Relaxed structures: amorphous SiO2/HfO2 with an oxide layer of 50% Nd and 50% Ra

Each slab has the added oxide between SiO2 below and HfO2 above. Learned potentials melted, quenched and relaxed it. DFT then relaxed only its middle, for up to 12 steps.

A slab (Hf24Nd4O106Ra4Si24), relaxed in r2SCAN:
162
Lattice="10.5 0 0 0 10.5 0 0 0 30" pbc="T T F"
O 4.412 6.795 5.421
O 7.144 5.593 5.522
O 6.762 8.245 5.56
O 9.366 8.758 5.569
O 7.743 0.365 5.755
O 1.712 7.989 5.751
Si 6.051 6.814 5.936
O 9.973 4.476 6.003
O 1.966 5.513 5.957
Si 2.872 6.86 6.141
Si 7.913 9.271 6.149
O 7.751 3.126 6.3
Si 8.308 4.665 6.326
O 5.55 1.588 6.43
Si 0.274 8.526 6.389
Si 7.18 1.645 6.63
Si 0.908 4.649 6.863
O 0.64 10.018 6.88
O 3.124 0.401 6.981
O 1.903 3.441 7.386
Si 4.538 0.977 7.548
O 5.881 6.712 7.548
O 10.245 7.582 7.588
O 8.402 5.485 7.723
O 3.268 7.054 7.719
O 7.734 9.245 7.798
Si 1.796 0.036 7.851
O 4.245 4.676 7.923
O 7.498 1.3 8.208
O 0.429 5.288 8.295
Si 4.544 6.226 8.306
Si 3.195 3.532 8.398
Si 9.655 6.299 8.373
O 5.365 10.351 8.399
O 4.045 2.17 8.506
O 1.057 1.199 8.746
Si 6.973 10.341 8.757
O 2.264 9.379 8.897
O 2.716 4.257 9.8
O 4.74 6.838 9.771
O 9.085 6.572 9.856
Si 0.631 0.728 10.3
O 7.242 10.328 10.331
Si 1.957 8.649 10.355
O 1.988 6.945 10.494
O 0.566 9.562 10.583
O 9.678 1.297 10.749
Si 2.65 5.439 10.94
Si 7.971 6.42 11.025
O 6.893 7.617 10.969
O 1.678 1.489 11.21
O 6.653 5.332 11.169
Si 5.448 6.651 11.237
O 5.637 1.823 11.309
O 2.981 9.095 11.515
Si 6.715 0.655 11.619
O 4.178 5.503 11.646
Nd 3.588 0.817 11.901
O 1.758 4.757 12.115
Si 9.407 1.792 12.269
O 8.885 6.05 12.321
O 9.65 3.384 12.394
O 7.809 1.482 12.479
O 5.921 10.077 12.546
O 5.089 7.552 12.641
Nd 5.873 3.704 12.729
O 3.687 3.152 13.316
Si 9.112 4.661 13.264
O 10.132 0.9 13.393
Si 6.011 8.688 13.444
Si 2.376 4.219 13.535
O 7.467 8.216 13.779
O 3.021 0.24 13.941
O 7.692 4.238 13.871
Nd 2.899 8.366 13.923
O 0.673 9.028 14.122
O 10.133 5.289 14.323
O 2.823 5.628 14.255
O 1.549 3.239 14.506
Nd 9.373 7.49 14.564
Si 0.053 10.45 14.628
O 5.09 9.005 14.771
Hf 3.154 1.859 15.169
O 5.12 1.397 15.356
O 5.608 5.812 15.509
O 9.285 9.902 15.522
O 1.015 0.871 15.585
Hf 3.764 5.619 16.082
O 2.842 7.575 16.135
O 3.482 3.683 16.356
O 8.592 6.495 16.478
Hf 5.237 10.229 16.507
Ra 0.077 4.197 16.669
O 3.254 0.66 16.894
Hf 6.722 6.75 16.873
O 6.873 8.757 16.855
Hf 8.423 10.143 17.375
O 6.743 0.72 17.535
Hf 1.246 0.715 17.556
O 9.714 1.172 17.677
O 4.216 6.269 17.946
O 0.906 9.263 17.943
Hf 2.712 7.878 18.165
O 4.462 9.169 18.205
O 1.311 6.228 18.268
O 1.517 2.476 18.431
Ra 4.988 2.766 18.412
O 6.614 5.866 18.624
O 8.991 9.442 19.174
O 2.399 9.285 19.81
O 3.422 1.125 19.929
O 3.1 4.288 20.005
Hf 4.895 5.917 19.977
Hf 0.426 9.39 20.009
Hf 1.605 5.745 20.149
O 3.131 6.993 20.066
Ra 8.242 1.797 20.172
Hf 4.381 9.775 20.196
Hf 2.081 2.503 20.331
Ra 8.232 7.042 20.253
O 0.559 0.809 20.631
O 5.869 0.492 20.673
O 0.554 4.063 20.688
O 5.818 4.291 20.689
O 0.423 7.497 20.688
O 5.62 7.707 20.673
O 4.304 2.411 22.348
O 9.558 2.41 22.324
O 4.303 5.91 22.347
O 9.557 5.909 22.324
O 4.303 9.41 22.348
O 9.556 9.409 22.324
O 1.586 2.403 22.533
O 6.831 2.412 22.532
O 1.585 5.905 22.531
O 6.83 5.91 22.532
O 1.586 9.406 22.534
O 6.828 9.411 22.534
Hf 0.472 0.655 22.812
Hf 5.716 0.661 22.829
Hf 0.471 4.154 22.809
Hf 5.716 4.16 22.83
Hf 0.471 7.655 22.809
Hf 5.716 7.659 22.829
Hf 3.051 2.404 23.931
Hf 8.308 2.409 23.912
Hf 3.05 5.904 23.929
Hf 8.308 5.908 23.912
Hf 3.051 9.404 23.931
Hf 8.307 9.409 23.912
O 4.346 0.658 24.304
O 7.16 0.662 24.347
O 9.599 0.659 24.28
O 1.903 4.154 24.347
O 4.347 4.158 24.305
O 7.162 4.161 24.348
O 9.602 4.156 24.28
O 1.903 7.654 24.347
O 4.347 7.656 24.304
O 7.161 7.659 24.346
O 9.601 7.66 24.279
O 1.903 0.654 24.352

A slab (Hf24Nd4O106Ra4Si24), relaxed in r2SCAN:
162
Lattice="10.5 0 0 0 10.5 0 0 0 30" pbc="T T F"
O 4.008 6.889 5.339
O 0.987 2.714 5.477
O 1.86 5.415 5.465
O 1.375 8.033 5.523
O 0.278 0.039 5.67
O 5.607 4.732 5.709
O 6.736 7.254 5.724
Si 2.464 6.873 5.936
O 9.162 8.438 5.877
Si 5.41 6.345 6.033
O 5.872 1.86 6.06
Si 0.933 4.253 6.099
O 9.908 4.815 6.204
Si 0.179 8.973 6.176
Si 1.073 1.298 6.329
O 6.916 9.828 6.323
O 2.594 0.757 6.55
Si 6.163 3.413 6.527
O 7.766 3.491 6.545
Si 7.649 8.38 6.515
Si 6.219 0.589 7.057
Si 8.824 4.387 7.345
O 1.383 4.031 7.628
O 5.21 6.527 7.632
O 2.664 7.051 7.556
O 4.829 0.07 7.753
O 0.377 8.959 7.774
O 0.527 1.597 7.859
Si 3.307 0.58 8.005
O 5.564 3.476 8.027
O 8.032 5.595 8.025
O 7.77 8.082 8.125
O 7.292 1.156 8.169
Si 3.836 6.4 8.483
O 3.392 2.081 8.627
Si 0.557 3.048 8.607
O 9.531 3.603 8.585
O 3.46 4.846 8.605
Si 4.21 3.451 8.891
O 2.446 10.055 8.967
Si 7.902 6.809 9.081
Si 1.033 9.328 9.216
Si 7.653 1.343 9.786
O 6.619 6.641 10.036
O 3.959 6.89 10.006
O 0.984 2.632 10.104
O 9.146 7.024 10.073
O 1.118 7.904 10.052
O 9.136 1.668 10.235
O 0.283 10.358 10.169
O 6.799 2.584 10.402
O 4.416 3.563 10.502
O 5.292 8.913 10.58
O 7.239 0.021 10.661
Si 0.123 1.361 10.827
Si 5.365 7.321 10.778
Si 10.42 7.316 11.007
O 4.88 1.031 11.174
Si 5.445 2.572 11.272
Si 5.823 10.21 11.381
O 0.348 5.82 11.623
O 5.209 6.723 12.243
O 10.244 8.288 12.28
O 0.463 1.35 12.357
Nd 3.059 5.962 12.371
O 5.595 3.146 12.765
O 5.777 9.846 12.948
Si 0.018 5.504 13.248
O 2.983 8.251 13.191
O 3.171 4.057 13.569
Hf 1.071 8.522 13.822
O 3.858 1.583 13.891
O 0.223 4.051 13.872
O 1.308 6.385 13.868
Si 4.465 3.129 13.966
O 9.252 6.189 13.995
Hf 3.909 10.022 13.956
Ra 6.937 7.558 14.208
Nd 1.426 2.153 14.336
O 1.874 10.286 14.349
O 5.17 3.653 15.321
O 0.541 8.17 15.674
O 4.5 9.656 15.672
Nd 10.42 6.061 16.055
O 0.018 1.663 16.293
O 2.72 2.03 16.345
O 7.637 8.741 16.437
O 5.942 6.513 16.502
O 7.413 3.802 16.912
Ra 6.568 0.659 16.979
Hf 5.495 4.603 17.075
Ra 1.919 10.007 17.074
O 10.454 4.108 17.567
Si 0.013 2.449 17.664
O 8.86 6.306 17.696
O 3.567 4.571 17.763
Hf 7.159 7.489 17.769
Hf 3.287 2.586 18.069
O 5.388 2.84 18.378
Hf 8.432 4.409 18.373
O 9.137 2.261 18.574
O 1.222 1.97 18.703
O 4.142 0.706 18.757
O 6.534 5.523 18.789
O 6.265 8.811 19.111
O 1.872 8.201 19.261
O 9.128 9.02 19.499
Nd 3.952 9.028 20.143
O 7.177 0.952 20.209
Hf 5.241 1.897 20.229
O 3.136 2.746 20.214
O 7.917 3.917 20.314
Ra 2.172 5.525 20.353
Hf 0.446 8.923 20.436
Hf 8.786 2.087 20.608
Hf 7.573 9.083 20.632
Hf 6.415 5.534 20.808
O 2.012 10.354 20.762
Hf 1.576 1.756 20.877
O 7.55 7.163 20.904
O 0.05 3.22 21.038
O 4.833 6.891 21.042
O 10.071 0.44 21.087
O 4.963 0.172 21.23
O 5.327 3.741 21.161
O 0.117 7.2 21.2
O 3.478 1.906 22.766
O 8.728 1.909 22.754
O 3.478 5.405 22.766
O 8.732 5.411 22.751
O 3.474 8.913 22.766
O 8.728 8.92 22.752
O 0.76 1.91 22.957
O 6.006 1.907 22.96
O 0.76 5.407 22.953
O 6.006 5.41 22.952
O 0.757 8.911 22.959
O 6.004 8.91 22.953
Hf 4.889 0.159 23.249
Hf 10.143 0.162 23.239
Hf 4.893 3.658 23.246
Hf 10.145 3.658 23.237
Hf 4.891 7.159 23.247
Hf 10.147 7.159 23.235
Hf 7.483 1.908 24.342
Hf 2.229 5.405 24.35
Hf 7.482 5.41 24.336
Hf 7.481 8.91 24.338
Hf 2.229 1.907 24.352
Hf 2.228 8.909 24.352
O 3.525 0.158 24.727
O 8.777 0.162 24.715
O 3.526 3.654 24.722
O 8.777 3.66 24.707
O 3.527 7.157 24.722
O 8.779 7.162 24.704
O 1.082 0.16 24.773
O 6.336 0.157 24.771
O 1.081 3.659 24.773
O 6.337 3.662 24.767
O 1.084 7.156 24.768
O 6.338 7.161 24.766

A slab (Hf24Nd4O106Ra4Si24), relaxed in r2SCAN:
162
Lattice="10.5 0 0 0 10.5 0 0 0 30" pbc="T T F"
O 7.545 0.778 5.335
O 10.329 0.141 5.451
O 1.851 8.677 5.563
O 4.796 1.503 5.679
O 2.276 0.732 5.829
O 6.737 3.185 5.847
O 2.401 5.958 5.781
Si 8.825 0.057 6.064
Si 6.364 1.635 6.092
O 4.416 7.71 6.064
O 8.548 8.969 6.059
Si 2.773 7.508 6.217
Si 1.202 10.078 6.157
O 2.776 3.269 6.339
O 6.147 5.694 6.259
Si 3.366 1.736 6.446
Si 2.027 4.667 6.749
O 0.393 4.509 6.795
Si 6.69 4.343 6.96
O 9.346 6.672 7
Si 5.548 6.995 7.021
Si 8.456 7.984 7.325
O 8.212 4.478 7.502
O 6.854 7.806 7.533
O 8.913 0.657 7.596
Si 9.656 5.201 7.611
O 6.475 1.238 7.675
O 0.888 9.844 7.747
O 2.497 7.604 7.816
O 3.584 1.217 7.962
O 5.593 3.934 8.102
O 2.55 5.073 8.237
O 4.798 6.534 8.381
O 9.142 8.653 8.629
Si 7.773 1.135 8.658
Si 3.217 6.475 8.727
Si 0.05 9.358 9.049
O 10.115 5.268 9.158
O 8.315 2.437 9.412
Si 3.973 1.112 9.539
O 0.756 8.032 9.592
Si 5.475 3.584 9.698
O 7.553 10.479 9.734
O 5.335 1.952 9.861
O 4.15 10.058 10.015
O 4.067 4.163 10.264
O 2.788 6.799 10.293
O 10.413 10.364 10.308
O 6.237 8.302 10.384
O 2.909 1.806 10.567
O 1.379 3.846 10.596
O 6.727 4.015 10.618
Si 0.068 4.779 10.621
Si 8.069 3.067 10.927
Si 1.352 7.359 10.891
Si 7.299 9.457 10.912
Si 2.853 3.382 11.053
Si 4.991 9.143 11.068
O 9.311 4.066 11.3
O 0.5 6.11 11.47
O 8.644 8.959 11.686
Si 10.145 9.678 11.771
O 6.103 10.081 11.906
O 7.89 1.985 12.039
O 0.934 8.569 12.008
O 4.034 8.37 12.076
O 3.115 3.558 12.634
O 10.193 0.102 13.041
O 3.576 6.113 13.322
Si 4.401 7.513 13.478
Ra 5.897 1.815 13.575
O 5.976 7.424 13.755
Si 3.627 4.558 13.909
O 5.139 4.194 14.27
Nd 1.599 9.658 14.267
O 3.662 8.446 14.582
Nd 7.71 8.426 14.825
O 7.715 0.157 14.857
Hf 9.543 1.236 14.87
O 1.034 1.232 15.015
O 8.956 3.017 14.969
O 10.205 8.524 15.136
O 2.643 4.336 15.153
Ra 0.16 4.826 15.617
O 5.724 1.658 16.402
O 6.333 9.035 16.47
O 1.994 9.451 16.468
O 9.252 0.689 16.82
Ra 5.836 4.286 16.788
Nd 4.059 8.467 16.918
Hf 7.108 0.401 16.959
Hf 0.369 8.306 17.008
Ra 2.647 1.708 17.104
O 1.732 6.834 17.131
O 9.364 6.859 17.339
O 4.241 6.749 18.44
O 4.253 10.217 18.383
O 3.623 4.136 18.458
O 7.675 1.737 18.612
O 0.345 9.541 18.622
O 7.967 9.743 18.599
O 0.541 2.118 18.713
O 7.719 4.417 18.725
Hf 2.36 5.778 18.714
O 0.442 4.917 18.767
Hf 9.509 0.785 18.943
Hf 8.959 5.951 19.118
O 7.16 7.037 19.661
O 2.987 1.857 20.038
O 2.132 7.215 20.057
Hf 4.247 0.323 20.188
Hf 7.504 3.055 20.166
Hf 0.453 3.421 20.231
O 9.639 7.51 20.223
O 5.612 2.03 20.284
Hf 4.104 3.455 20.302
Hf 7.885 8.782 20.27
Hf 0.839 8.678 20.387
O 9.301 2.156 20.516
Nd 4.992 7.095 20.498
O 2.345 4.528 20.761
O 5.743 4.721 20.807
O 9.362 4.656 20.801
O 5.902 9.527 20.78
O 2.502 9.853 20.849
O 9.522 10.001 20.81
O 0.663 3.333 22.467
O 4.164 3.333 22.464
O 7.666 3.335 22.462
O 0.656 8.584 22.459
O 4.165 8.583 22.459
O 7.675 8.585 22.459
O 0.663 0.611 22.654
O 4.164 0.608 22.655
O 7.666 0.611 22.651
O 0.662 5.859 22.655
O 4.163 5.858 22.656
O 7.664 5.861 22.651
Hf 2.411 4.744 22.949
Hf 5.914 4.744 22.946
Hf 9.412 4.742 22.947
Hf 2.411 9.997 22.942
Hf 5.917 9.996 22.941
Hf 9.414 9.992 22.944
Hf 0.663 2.077 24.049
Hf 4.165 2.08 24.046
Hf 7.666 2.078 24.044
Hf 0.661 7.331 24.043
Hf 4.164 7.33 24.043
Hf 7.666 7.33 24.042
O 2.414 3.373 24.422
O 5.916 3.372 24.417
O 9.41 3.37 24.42
O 2.41 8.623 24.41
O 5.916 8.623 24.411
O 9.415 8.622 24.422
O 2.413 0.931 24.47
O 5.915 0.931 24.469
O 9.414 0.927 24.472
O 2.412 6.184 24.471
O 5.914 6.183 24.469
O 9.411 6.179 24.471

A slab (Hf24Nd4O106Ra4Si24), relaxed in r2SCAN:
162
Lattice="10.5 0 0 0 10.5 0 0 0 29" pbc="T T F"
O 3.939 5.173 5.027
O 6.318 6.711 5.004
O 8.316 8.392 5.183
O 9.181 1.003 5.324
O 1.421 1.264 5.258
O 1.202 4.577 5.323
O 3.978 0.631 5.459
O 8.992 4.563 5.521
O 10.44 6.802 5.53
O 5.67 9.144 5.491
O 0.269 9.429 5.459
O 6.534 1.057 5.683
Si 5.37 5.598 5.696
Si 0.126 0.5 5.842
Si 6.825 8.054 5.766
O 6.305 4.277 5.852
Si 2.709 4.539 5.915
Si 9.786 8.22 5.889
Si 10.389 5.257 6.003
Si 5.329 0.082 6.133
Si 2.78 1.459 6.127
O 3.137 3.019 6.212
Si 7.97 1.132 6.406
Si 7.769 4.099 6.511
O 8.038 2.604 7.041
O 4.993 6.322 7.097
O 2.613 5.385 7.299
O 7.034 8.044 7.394
O 0.086 0.824 7.454
O 9.595 8.329 7.505
O 8.042 10.459 7.518
O 2.591 0.856 7.628
O 10.423 5.112 7.638
O 5.168 0.045 7.756
O 7.86 4.992 7.86
Si 3.793 6.082 8.14
Si 8.206 8.943 8.083
Si 1.27 0.757 8.555
Si 9.235 4.966 8.73
Si 4.246 0.837 8.841
O 4.27 2.437 8.937
O 3.363 7.371 8.902
O 4.562 5.017 9.149
O 1.285 2.026 9.475
O 1.011 10.013 9.541
O 9.949 3.854 9.684
O 8.97 6.221 9.699
O 8.14 8.783 9.671
Si 3.954 3.762 9.909
O 2.353 4.149 10.045
O 3.943 0.086 10.152
Si 0.917 3.395 10.219
Si 8.841 7.571 10.551
O 10.343 8.016 10.905
Ra 4.532 8.011 11.05
Si 0.769 9.339 11.063
O 4.682 3.551 11.311
O 2.171 9.04 11.728
O 0.743 3.116 11.77
O 7.873 7.311 11.799
O 10.427 10.375 12.047
Nd 2.931 0.737 12.467
O 7.095 3.223 12.581
Si 5.418 3.126 12.749
O 5.019 1.597 12.994
O 6.078 8.782 13.208
Si 7.434 7.972 13.29
O 8.438 0.998 13.423
Si 0.809 3.412 13.37
Si 9.61 10.321 13.523
O 8.78 8.896 13.637
Si 8.134 2.575 13.697
O 9.672 3.305 13.769
O 1.965 2.389 13.863
O 4.834 4.151 13.874
O 1.285 4.857 13.901
O 7.376 6.667 14.273
O 3.131 10.252 14.272
O 0.092 0.065 14.743
Nd 9.482 5.709 14.655
O 7.435 2.896 15.113
Ra 5.745 0.226 15.277
Hf 2.981 3.951 15.346
Ra 2.324 7.842 15.522
Nd 6.209 4.91 15.757
Nd 1.956 0.874 16.068
O 10.47 6.817 16.062
O 4.238 2.622 16.178
O 1.53 3.163 16.275
O 3.844 5.547 16.272
O 8.373 5.213 16.557
O 3.612 9.88 16.724
Ra 9.401 2.617 17.221
O 0.407 0.393 17.922
O 8.075 0.443 17.923
Hf 9.553 6.338 17.929
O 5.715 4.375 18.014
O 8.204 7.986 18.005
O 0.194 4.708 18.131
O 2.979 7.659 18.139
O 5.442 0.754 18.179
O 5.473 7.729 18.182
O 0.282 8.003 18.218
Hf 4.402 2.569 18.269
O 2.825 1.42 18.479
Hf 4.21 9.4 18.515
Hf 9.379 9.55 18.545
Hf 4.109 5.99 18.554
O 3.119 4.118 18.668
O 7.988 5.901 19.412
O 7.884 2.638 19.503
Hf 6.914 0.775 19.601
Hf 6.902 7.767 19.627
Hf 1.401 0.756 19.675
Hf 1.364 4.492 19.686
Hf 1.581 7.824 19.727
Hf 6.844 4.288 19.763
O 2.699 9.594 19.827
O 2.708 6.114 20.019
O 0.576 2.597 20.096
O 5.362 2.632 20.122
O 5.532 9.54 20.14
O 8.021 9.536 20.052
O 5.469 6.043 20.151
O 0.178 6.207 20.172
O 0.168 9.621 20.207
O 1.392 0.838 21.819
O 6.642 0.839 21.821
O 1.392 4.348 21.817
O 6.643 4.344 21.821
O 1.394 7.845 21.818
O 6.643 7.845 21.821
O 4.115 0.848 22.015
O 9.364 0.849 22.015
O 4.115 4.348 22.016
O 9.364 4.348 22.013
O 4.115 7.847 22.014
O 9.366 7.846 22.014
Hf 5.229 2.598 22.308
Hf 10.478 2.599 22.304
Hf 5.23 6.099 22.305
Hf 10.481 6.098 22.302
Hf 5.231 9.597 22.304
Hf 10.481 9.598 22.302
Hf 2.644 0.845 23.404
Hf 7.895 0.845 23.405
Hf 2.644 4.347 23.403
Hf 7.895 4.347 23.405
Hf 2.644 7.846 23.403
Hf 7.896 7.846 23.405
O 1.352 2.599 23.773
O 3.792 2.597 23.831
O 6.602 2.597 23.779
O 9.043 2.598 23.831
O 1.351 6.099 23.775
O 3.792 6.096 23.829
O 6.602 6.101 23.777
O 9.044 6.095 23.829
O 1.351 9.597 23.775
O 3.792 9.597 23.828
O 6.602 9.598 23.777
O 9.043 9.596 23.828

A slab (Hf24Nd4O106Ra4Si24), relaxed in r2SCAN:
162
Lattice="10.5 0 0 0 10.5 0 0 0 30" pbc="T T F"
O 1.486 5.811 5.218
O 1.448 0.438 5.512
O 2.027 2.975 5.474
O 0.643 8.482 5.575
O 9.312 0.175 5.893
O 3.98 1.221 5.889
Si 1.259 4.335 5.932
O 10.128 4.132 5.971
O 6.756 0.891 6.055
Si 1.515 7.2 6.127
O 5.111 9.277 6.136
Si 0.287 9.986 6.134
Si 2.407 1.551 6.208
O 3.102 7.544 6.341
Si 5.26 0.381 6.46
Si 8.188 0.898 6.867
Si 4.492 8.036 7.019
O 7.865 5.227 7.148
O 8.543 2.497 7.194
Si 9.067 4.085 7.226
O 5.612 6.841 7.215
O 1.867 4.511 7.435
O 0.76 6.857 7.533
O 2.063 1.444 7.838
O 0.387 9.993 7.757
Si 6.961 6.324 8.013
O 5.217 0.581 8.061
O 8.077 10.421 8.212
Si 0.943 5.465 8.355
O 7.754 7.709 8.446
O 10.018 4.666 8.477
O 4.125 8.691 8.476
Si 0.948 0.635 8.758
O 6.454 5.424 9.222
Si 7.76 9.147 9.193
Si 4.861 9.972 9.169
O 0.116 1.877 9.485
O 1.693 5.794 9.735
O 6.282 9.482 9.797
O 1.509 10.209 9.96
O 4.673 3.532 10.264
Si 5.431 4.907 10.358
O 8.797 8.828 10.386
O 4.328 6.129 10.495
O 3.971 10.337 10.478
O 8.763 3.628 10.686
Si 2.776 6.34 10.783
Si 10.009 2.569 10.905
Si 2.56 9.615 11.007
O 2.58 7.952 11.06
O 8.806 6.162 11.36
O 6.463 4.834 11.64
Si 8.954 7.783 11.64
Si 8.095 4.725 11.704
O 9.594 1.386 11.842
O 0.669 3.536 11.766
O 2.381 5.61 12.207
Ra 4.476 2.104 12.252
O 10.291 8.169 12.397
O 7.589 8.046 12.536
O 2.343 10.034 12.52
Si 1.269 4.548 12.929
O 8.272 4.153 13.225
Nd 1.652 7.721 13.55
Ra 0.485 0.965 13.746
O 0.446 5.591 13.824
O 2.089 3.576 13.977
Si 7.439 8.685 13.971
O 6.418 2.248 14.212
O 8.524 9.928 14.234
O 5.888 8.969 14.267
Si 7.654 3.275 14.473
O 3.34 8.56 15.025
O 8.988 2.645 15.181
O 8.177 7.818 15.228
O 0.32 8.636 15.26
Si 4.869 8.318 15.442
Si 9.295 9.053 15.439
O 7.11 4.428 15.53
O 2.941 1.507 15.614
O 5.076 6.712 15.577
Nd 5.172 1.256 16.04
Hf 2.437 3.393 16.021
O 4.354 3.635 16.329
Ra 9.534 5.612 16.265
Hf 5.679 5.157 16.647
O 5.322 9.266 16.721
O 9.108 9.842 16.809
O 1.738 5.24 16.965
Nd 9.403 1.65 17.174
O 6.935 1.776 17.327
O 1.082 2.551 17.375
Ra 2.282 9.168 17.528
O 6.888 6.391 17.567
Nd 7.264 9.039 18.283
O 3.515 0.804 18.724
O 3.782 6.849 18.672
O 5.891 4.163 18.757
O 8.549 3.68 18.874
Hf 2.116 5.725 18.877
O 8.822 7.124 18.869
O 8.536 0.652 19.025
O 2.996 3.824 19.017
O 0.755 0.288 19.114
Hf 1.966 1.999 19.19
Hf 7.041 2.12 19.3
O 1.134 7.538 19.308
O 6.124 0.133 19.519
Hf 7.137 5.818 19.46
O 6.311 7.698 19.859
O 0.446 5.223 19.989
Hf 10.01 7.231 20.384
Hf 4.469 0.48 20.49
Hf 9.825 0.476 20.493
O 0.46 2.334 20.526
Hf 4.481 3.96 20.457
Hf 4.488 7.272 20.521
Hf 9.667 3.841 20.56
O 5.609 2.302 20.679
O 9.157 9.085 20.844
O 5.689 5.54 20.876
O 3.637 9.125 20.906
O 3.137 2.084 20.997
O 8.415 2.118 21.032
O 3.148 5.646 20.963
O 8.555 5.617 21.008
O 9.704 0.376 22.645
O 9.706 3.874 22.649
O 9.709 7.371 22.65
O 4.458 0.367 22.657
O 4.462 3.869 22.655
O 4.462 7.362 22.66
O 1.931 0.362 22.841
O 7.177 0.377 22.849
O 1.931 3.861 22.843
O 1.935 7.36 22.848
O 7.179 3.879 22.854
O 7.18 7.373 22.852
Hf 3.047 2.114 23.134
Hf 8.293 2.126 23.134
Hf 3.049 5.61 23.138
Hf 8.295 5.625 23.138
Hf 3.047 9.113 23.14
Hf 8.292 9.126 23.132
Hf 0.457 0.364 24.229
Hf 5.709 0.372 24.243
Hf 0.459 3.862 24.233
Hf 5.708 3.872 24.245
Hf 0.46 7.362 24.234
Hf 5.71 7.369 24.247
O 4.415 2.121 24.612
O 9.665 2.122 24.605
O 4.412 5.613 24.62
O 9.663 5.62 24.611
O 4.411 9.119 24.618
O 9.662 9.126 24.603
O 1.607 2.111 24.656
O 6.857 2.123 24.665
O 1.604 5.609 24.657
O 6.857 5.625 24.671
O 1.602 9.112 24.657
O 6.854 9.123 24.662

A slab (Hf24Nd4O106Ra4Si24), relaxed in r2SCAN:
162
Lattice="10.5 0 0 0 10.5 0 0 0 30" pbc="T T F"
O 1.109 0.936 5.429
O 3.78 10.468 5.351
O 9.047 0.356 5.64
O 6.567 9.819 5.609
O 8.426 7.992 5.768
Si 2.573 0.771 6.11
Si 8.095 9.594 6.142
Si 10.237 1.318 6.264
O 10.096 2.97 6.275
O 6.473 6.124 6.266
Si 5.128 10.182 6.275
O 3.135 2.263 6.449
O 8.878 5.301 6.513
Si 7.968 6.648 6.623
O 5.051 3.951 6.794
O 5.435 1.147 6.957
Si 4.541 2.48 7.245
Si 9.962 4.317 7.237
O 4.681 8.892 7.16
Si 5.628 5.337 7.417
O 0.673 5.413 7.516
O 2.347 10.496 7.546
O 10.433 0.871 7.819
O 8.275 9.634 7.754
O 2.32 7.533 7.935
O 4.578 6.407 8.025
O 7.896 7.128 8.193
Si 3.906 7.888 8.174
Si 0.96 6.769 8.41
O 10.276 7.886 8.398
O 6.603 4.826 8.616
Si 1.273 0.52 8.65
O 9.624 3.639 8.684
Si 8.754 8.41 8.706
O 4.354 2.448 8.851
O 1.897 1.879 9.309
O 8.198 1.256 9.52
O 4.154 8.409 9.689
Si 8.906 2.692 9.803
O 1.04 9.956 9.801
Si 3.174 2.64 9.95
O 1.132 6.381 10.002
Si 6.61 4.709 10.236
O 8.508 9.047 10.16
O 2.535 4.131 10.27
O 6.14 10.212 10.289
Si 7.761 -0.001 10.506
O 7.816 3.605 10.566
O 10.099 2.42 10.86
Si 5.039 9.177 10.907
O 5.309 4.223 10.954
O 7.252 6.034 10.975
Si 1.787 5.299 11.059
Nd 1.928 8.641 11.308
O 3.633 1.998 11.38
O 5.852 8.089 11.78
O 3.802 9.666 11.78
O 8.148 0.373 12.008
O 0.523 4.67 11.992
O 2.604 6.267 12.043
Si 0.149 3.061 12.194
Si 6.732 6.831 12.294
O 1.41 2.245 12.704
Si 3.006 2.168 12.875
Ra 6.448 2.869 12.935
O 8.027 7.449 13.076
O 0.602 8.541 13.199
O 5.878 5.934 13.329
O 5.855 0.153 13.361
O 9.588 2.905 13.42
O 3.599 3.471 13.603
O 3.205 0.829 13.781
Nd 7.85 9.703 13.93
Nd 3.741 5.676 13.979
Nd 9.895 6.382 14.004
Si 4.629 0.233 14.352
O 10.327 0.312 14.396
Si 0.351 9.245 14.633
Si 9.73 1.839 14.7
O 1.506 6.244 14.935
O 8.185 1.536 15.05
O 9.594 8.396 15.248
O 4.33 9.358 15.173
O 4.981 1.411 15.443
O 1.536 9.092 15.715
O 0.203 2.555 15.773
O 9.184 5.006 15.795
O 6.391 3.745 15.925
O 6.844 6.979 16.234
O 3.88 6.867 16.326
O 6.824 10.024 16.266
Hf 6.626 1.783 16.545
Hf 5.57 8.476 16.509
Hf 1.996 7.216 16.589
Hf 7.37 5.18 16.82
Ra 2.756 0.681 17.004
Hf 10.23 3.949 17.185
O 8.325 2.712 17.607
O 1.137 5.52 17.78
O 5.343 1.944 18.089
O 2.16 8.527 18.197
O 5.052 9.036 18.305
O 0.209 2.364 18.505
O 9.077 5.18 18.471
O 6.515 5.362 18.605
Ra 9.586 8.937 18.959
Ra 3.988 5.41 19.051
Hf 8.715 2.141 19.546
O 7.313 0.48 19.655
O 2.152 0.291 19.785
O 7.291 7.595 19.881
Hf 5.649 2.013 20.046
O 1.893 3.856 20.049
Hf 0.651 5.452 19.991
Hf 6.059 9.137 20.036
Hf 7.852 5.555 20.07
Hf 2.754 8.781 20.071
Hf 1.209 1.968 20.218
O 7.268 3.34 20.189
O 1.815 7.048 20.28
O 9.937 0.706 20.444
O 9.614 6.76 20.507
O 4.459 7.744 20.493
O 4.707 0.18 20.588
O 4.527 3.488 20.594
O 9.784 3.755 20.578
O 0.648 1.986 22.18
O 5.901 1.987 22.186
O 0.651 5.482 22.178
O 5.9 5.488 22.186
O 0.65 8.983 22.18
O 5.904 8.983 22.184
O 3.376 1.989 22.382
O 8.621 1.987 22.374
O 3.374 5.49 22.381
O 8.623 5.49 22.373
O 3.373 8.991 22.382
O 8.625 8.987 22.374
Hf 4.489 0.239 22.673
Hf 9.739 0.239 22.662
Hf 4.49 3.741 22.671
Hf 9.738 3.738 22.66
Hf 4.487 7.241 22.672
Hf 9.74 7.238 22.661
Hf 1.902 1.988 23.766
Hf 7.155 1.986 23.768
Hf 1.901 5.486 23.767
Hf 7.157 5.488 23.767
Hf 1.9 8.987 23.768
Hf 7.157 8.985 23.768
O 0.609 0.238 24.135
O 5.863 0.237 24.143
O 0.608 3.739 24.134
O 5.862 3.741 24.143
O 0.608 7.238 24.135
O 5.861 7.243 24.142
O 3.049 0.239 24.197
O 8.305 0.237 24.189
O 3.05 3.738 24.194
O 8.303 3.738 24.186
O 3.048 7.238 24.195
O 8.305 7.236 24.191
